Relaxed structures: Pnma LaGaO3(100) on Pnma NdScO3(100)

1 cell of LaGaO3(100) on 1 of NdScO3(100), with [001] along [001]; the film is strained by +3.0% and +1.1% in the plane and −1.5% along its normal. The learned potential PET-MAD placed the film on the substrate, for up to three pairs of terminations. DFT then relaxed up to 6 Å on each side of the interface, with the rest of the substrate held and the rest of the film rigid, and the same atoms of each slab alone.

The interface (14 Ga, 14 La, 14 Nd, 84 O and 14 Sc atoms), relaxed in r2SCAN+rVV10:
140
Lattice="5.5714 0 0 0 8.0038 0 0 0 51.84" pbc="T T F"
O 3.626 0.116 6.751
O 3.626 3.89 6.752
O 0.483 2.003 7.36
Nd 2.861 6.007 7.434
Sc 5.404 0.096 7.698
Sc 5.404 3.91 7.696
O 5.21 6.005 7.712
Nd 2.752 2.006 7.825
O 1.609 4.393 8.822
O 1.608 7.613 8.824
O 4.474 0.385 9.432
O 4.472 3.614 9.43
Nd 0.096 6.004 10.219
O 2.223 2.002 10.334
Sc 2.748 0.015 10.546
Sc 2.747 3.989 10.546
O 3.317 6.004 10.677
Nd 5.493 2.002 10.884
O 1.1 4.459 11.738
O 1.1 7.546 11.738
O 3.886 0.458 12.328
O 3.886 3.544 12.328
O 0.606 2.001 13.249
Nd 2.701 6.003 13.154
Sc 0 0 13.482
Sc 0 4.002 13.482
O 4.965 6.003 13.714
Nd 2.87 2.001 13.809
O 1.685 4.459 14.635
O 1.685 7.546 14.635
O 4.471 0.458 15.225
O 4.471 3.544 15.225
O 2.179 2.001 16.147
Nd 0.084 6.003 16.052
Sc 2.786 0 16.379
Sc 2.786 4.002 16.379
O 3.392 6.003 16.612
Nd 5.487 2.001 16.707
O 1.1 4.459 17.533
O 1.1 7.546 17.533
O 3.886 0.458 18.123
O 3.886 3.544 18.123
Nd 2.701 6.003 18.949
O 0.606 2.001 19.045
Sc 0 0 19.277
Sc 0 4.002 19.277
O 4.965 6.003 19.509
Nd 2.87 2.001 19.605
O 1.685 4.459 20.431
O 1.685 7.546 20.431
O 4.469 0.454 21.009
O 4.468 3.547 21.009
Nd 0.089 6.003 21.848
O 2.181 2.001 21.951
Sc 2.791 4.008 22.173
Sc 2.791 7.998 22.173
O 3.398 6.003 22.444
Nd 5.476 2.001 22.495
O 1.121 4.46 23.332
O 1.121 7.545 23.332
O 3.912 0.474 23.866
O 3.912 3.527 23.866
Nd 2.718 6.003 24.812
O 0.559 2.001 24.903
Sc 5.561 4.017 25.028
Sc 5.561 7.988 25.028
O 5.011 6.003 25.276
Nd 2.861 2.001 25.374
O 1.677 4.352 26.233
O 1.676 7.653 26.233
O 4.347 0.4 26.676
O 4.347 3.601 26.676
La 0.04 6.002 27.736
O 2.365 2.001 27.813
Ga 2.811 4.026 27.817
Ga 2.81 7.979 27.817
La 5.543 2 28.036
O 3.222 6.003 27.959
O 1.23 4.292 29.001
O 1.23 7.713 29.001
O 4.02 0.294 29.371
O 4.021 3.707 29.371
La 2.776 6.002 30.438
O 0.385 2 30.535
Ga 0.007 4.012 30.55
O 5.211 6.002 30.588
Ga 0.007 7.993 30.55
La 2.818 2.001 30.656
O 1.564 4.293 31.728
O 1.564 7.711 31.729
O 4.349 0.282 32.065
O 4.349 3.718 32.064
La 0.032 6.002 33.139
Ga 2.792 0 33.247
O 2.413 2 33.201
Ga 2.793 4.001 33.247
O 3.172 6.003 33.294
La 5.554 2 33.355
O 1.23 4.281 34.432
O 1.226 7.723 34.432
O 4.012 0.279 34.769
O 4.016 3.719 34.765
La 2.768 6.002 35.844
O 0.387 2.001 35.907
Ga 0.007 0 35.952
Ga 0.007 4.002 35.952
O 5.198 6.003 35.996
La 2.817 2 36.059
O 1.571 4.281 37.138
O 1.572 7.722 37.137
O 4.358 0.278 37.474
O 4.354 3.721 37.471
La 0.032 6.002 38.549
O 2.413 2 38.61
Ga 2.792 0 38.657
Ga 2.793 4.001 38.657
O 3.172 6.003 38.703
La 5.554 2 38.765
O 1.23 4.281 39.842
O 1.226 7.723 39.842
O 4.035 0.287 40.193
O 4.038 3.71 40.191
La 2.788 6.003 41.206
O 0.35 2 41.413
Ga 0 4.015 41.395
O 5.208 6.001 41.401
Ga 5.571 7.99 41.394
La 2.873 2 41.524
O 1.617 4.291 42.419
O 1.615 7.708 42.42
O 4.377 0.242 43.043
O 4.376 3.758 43.046
O 2.567 1.996 43.94
Ga 2.672 4.099 43.989
La 0.103 6.005 44.02
Ga 2.67 7.909 43.989
O 3.221 6.003 44.097
La 0.231 2.002 44.223
O 1.113 4.101 45.044
O 1.11 7.902 45.045

The strained slab of Pnma LaGaO3(100) alone (14 Ga, 14 La and 42 O atoms), relaxed in r2SCAN+rVV10:
70
Lattice="5.5714 0 0 0 8.0038 0 0 0 32" pbc="T T F"
O 4.472 0.101 6.926
O 4.476 3.898 6.926
La 5.381 6.003 7.73
O 2.385 2.001 7.877
La 5.501 2.001 7.938
Ga 2.918 0.088 7.971
Ga 2.92 3.914 7.971
O 3.019 6 8.007
O 1.208 4.238 8.897
O 1.207 7.766 8.893
O 3.965 0.278 9.55
O 3.966 3.722 9.551
La 2.728 6.002 10.438
O 0.37 2 10.545
O 5.244 6.003 10.537
Ga 0.012 0.009 10.569
Ga 0.013 3.991 10.569
La 2.787 2.001 10.747
O 1.567 4.28 11.734
O 1.568 7.724 11.733
O 4.384 0.259 12.148
O 4.384 3.742 12.146
O 2.409 2.001 13.24
La 0.028 6.002 13.179
Ga 2.788 0 13.287
Ga 2.79 4.002 13.287
O 3.169 6.003 13.333
La 5.55 2.001 13.395
O 1.226 4.282 14.472
O 1.222 7.723 14.472
O 4.009 0.279 14.809
O 4.013 3.72 14.805
O 0.383 2.001 15.947
La 2.764 6.002 15.884
Ga 0.003 0 15.992
Ga 0.003 4.002 15.992
O 5.195 6.003 16.036
La 2.813 2.001 16.099
O 1.567 4.282 17.178
O 1.568 7.722 17.176
O 4.355 0.279 17.514
O 4.35 3.721 17.511
La 0.028 6.002 18.589
Ga 2.788 0 18.697
O 2.409 2.001 18.65
Ga 2.79 4.002 18.697
O 3.169 6.003 18.743
La 5.55 2.001 18.804
O 1.226 4.282 19.881
O 1.222 7.723 19.882
O 4.031 0.288 20.233
O 4.035 3.711 20.231
La 2.784 6.003 21.246
Ga 5.568 4.016 21.435
O 5.205 6.001 21.441
Ga 5.567 7.991 21.434
O 0.347 2.001 21.452
La 2.869 2.001 21.564
O 1.613 4.292 22.459
O 1.611 7.708 22.459
O 4.374 0.242 23.083
O 4.372 3.759 23.086
O 2.563 1.996 23.98
Ga 2.668 4.1 24.029
Ga 2.666 7.909 24.029
La 0.099 6.005 24.06
O 3.217 6.003 24.137
La 0.227 2.003 24.262
O 1.109 4.101 25.084
O 1.106 7.902 25.085

The interface (14 Ga, 14 La, 14 Nd, 84 O and 14 Sc atoms), relaxed in r2SCAN+rVV10:
140
Lattice="5.5714 0 0 0 8.0038 0 0 0 51.84" pbc="T T F"
O 3.626 0.116 6.727
O 3.626 3.89 6.727
O 0.483 2.003 7.335
Nd 2.861 6.007 7.409
Sc 5.404 0.096 7.673
Sc 5.404 3.91 7.672
O 5.21 6.005 7.688
Nd 2.752 2.006 7.801
O 1.609 4.393 8.798
O 1.608 7.613 8.799
O 4.474 0.385 9.408
O 4.472 3.614 9.406
Nd 0.096 6.004 10.195
O 2.223 2.002 10.31
Sc 2.748 0.015 10.521
Sc 2.747 3.989 10.521
O 3.317 6.004 10.653
Nd 5.493 2.002 10.86
O 1.1 4.459 11.713
O 1.1 7.546 11.713
O 3.886 0.458 12.303
O 3.886 3.544 12.303
Nd 2.701 6.003 13.129
O 0.606 2.001 13.225
Sc 0 0 13.457
Sc 0 4.002 13.457
O 4.965 6.003 13.69
Nd 2.87 2.001 13.785
O 1.685 4.459 14.611
O 1.685 7.546 14.611
O 4.471 0.458 15.201
O 4.471 3.544 15.201
Nd 0.084 6.003 16.027
O 2.179 2.001 16.123
Sc 2.786 0 16.355
Sc 2.786 4.002 16.355
O 3.392 6.003 16.587
Nd 5.487 2.001 16.683
O 1.1 4.459 17.509
O 1.1 7.546 17.509
O 3.886 0.458 18.099
O 3.886 3.544 18.099
Nd 2.701 6.003 18.925
O 0.606 2.001 19.02
Sc 0 0 19.253
Sc 0 4.002 19.253
O 4.965 6.003 19.485
Nd 2.87 2.001 19.581
O 1.685 4.459 20.407
O 1.685 7.546 20.407
O 4.467 0.454 20.986
O 4.467 3.548 20.986
Nd 0.088 6.003 21.819
O 2.179 2.001 21.929
Sc 2.789 4.009 22.153
Sc 2.789 7.997 22.153
O 3.4 6.003 22.434
Nd 5.473 2.001 22.473
O 1.114 4.463 23.303
O 1.115 7.542 23.303
O 3.909 0.476 23.846
O 3.909 3.526 23.846
Nd 2.718 6.003 24.8
O 0.553 2.001 24.886
Sc 5.563 4.021 25.002
Sc 5.563 7.985 25.002
O 5.019 6.003 25.286
Nd 2.863 2.001 25.357
O 1.694 4.3 26.174
O 1.695 7.707 26.174
O 4.366 0.395 26.664
O 4.366 3.608 26.665
Ga 2.805 4.063 27.773
La 5.565 6.003 27.761
Ga 2.805 7.944 27.772
O 2.472 2.001 27.851
O 3.119 6.003 27.859
La 0.007 2.001 27.972
O 1.179 4.153 28.909
O 1.18 7.854 28.908
O 3.97 0.022 29.368
O 3.97 3.981 29.37
La 2.839 2.001 30.466
O 5.481 2.002 30.477
Ga 0.014 4.056 30.507
La 2.768 6.004 30.504
Ga 0.014 7.95 30.507
O 0.178 6.003 30.575
O 1.614 0.218 31.639
O 1.614 3.784 31.639
O 4.382 4.177 32.039
O 4.382 7.83 32.037
La 0.032 2.001 33.075
O 2.413 6.003 33.137
Ga 2.794 0 33.184
O 3.173 2.002 33.23
Ga 2.792 4.003 33.183
La 5.554 6.003 33.291
O 1.23 0.28 34.368
O 1.226 3.722 34.368
O 4.013 4.282 34.705
O 4.017 7.722 34.702
La 2.768 2.001 35.78
O 0.387 6.004 35.843
Ga 0.007 0.001 35.889
O 5.199 2.001 35.932
Ga 0.007 4.002 35.888
La 2.817 6.003 35.995
O 1.571 0.28 37.074
O 1.572 3.721 37.073
O 4.359 4.281 37.41
O 4.354 7.723 37.407
La 0.032 2.001 38.485
O 2.413 6.003 38.547
Ga 2.794 0 38.593
O 3.173 2.002 38.639
Ga 2.792 4.003 38.593
La 5.554 6.003 38.701
O 1.23 0.28 39.778
O 1.226 3.722 39.778
O 4.077 7.687 39.999
O 4.012 4.353 40.166
Ga 5.533 0.047 41.29
La 2.73 1.893 41.251
O 5.136 2.109 41.339
Ga 0.033 4.003 41.255
O 0.327 5.978 41.379
La 2.831 6.031 41.459
O 1.605 3.764 42.392
O 4.067 7.818 42.487
O 1.272 0.371 42.609
O 4.272 4.281 43.241
La 0.067 2.066 43.964
Ga 2.634 3.838 44.016
O 3.01 1.928 44.065
La 0.191 6.099 44.094
O 2.488 6.372 44.144
Ga 3.247 0.055 44.152
O 1.124 3.963 45.029
O 4.898 0.045 45.066

The strained slab of Pnma LaGaO3(100) alone (14 Ga, 14 La and 42 O atoms), relaxed in r2SCAN+rVV10:
70
Lattice="5.5714 0 0 0 8.0038 0 0 0 32" pbc="T T F"
O 4.465 4.106 6.883
O 4.465 7.903 6.883
La 5.372 2.003 7.688
O 2.377 6.004 7.835
Ga 2.91 4.091 7.929
La 5.492 6.004 7.896
Ga 2.91 7.918 7.929
O 3.009 2.003 7.965
O 1.198 0.239 8.854
O 1.198 3.767 8.853
O 3.956 4.282 9.509
O 3.957 7.728 9.508
La 2.722 2.002 10.397
O 5.236 2.003 10.494
Ga 0.004 4.014 10.527
O 0.362 6.004 10.502
Ga 0.005 7.995 10.526
La 2.779 6.005 10.704
O 1.559 0.28 11.69
O 1.559 3.725 11.69
O 4.376 4.263 12.106
O 4.376 7.747 12.104
La 0.019 2.003 13.136
Ga 2.781 0.002 13.245
Ga 2.78 4.005 13.245
O 2.401 6.005 13.198
O 3.16 2.003 13.291
La 5.542 6.005 13.352
O 1.218 0.282 14.429
O 1.214 3.723 14.43
O 4 4.284 14.766
O 4.004 7.724 14.763
La 2.756 2.003 15.841
Ga 5.566 0.003 15.95
Ga 5.566 4.004 15.949
O 0.374 6.006 15.904
O 5.186 2.003 15.994
La 2.805 6.005 16.057
O 1.559 0.282 17.135
O 1.56 3.723 17.134
O 4.346 4.283 17.471
O 4.342 7.725 17.469
La 0.019 2.003 18.546
O 2.401 6.005 18.608
Ga 2.781 0.002 18.655
O 3.16 2.003 18.701
Ga 2.78 4.005 18.654
La 5.542 6.005 18.762
O 1.218 0.282 19.839
O 1.214 3.723 19.84
O 4.065 7.689 20.061
O 3.999 4.355 20.228
La 2.718 1.895 21.312
Ga 0.02 4.005 21.317
Ga 5.52 0.049 21.352
O 5.124 2.111 21.401
O 0.314 5.98 21.441
La 2.818 6.032 21.521
O 1.593 3.766 22.453
O 4.055 7.82 22.549
O 1.259 0.373 22.671
O 4.26 4.283 23.302
La 0.054 2.067 24.025
O 2.998 1.93 24.126
Ga 2.622 3.84 24.077
Ga 3.235 0.057 24.213
La 0.179 6.101 24.156
O 2.475 6.374 24.206
O 4.886 0.047 25.127
O 1.111 3.965 25.09
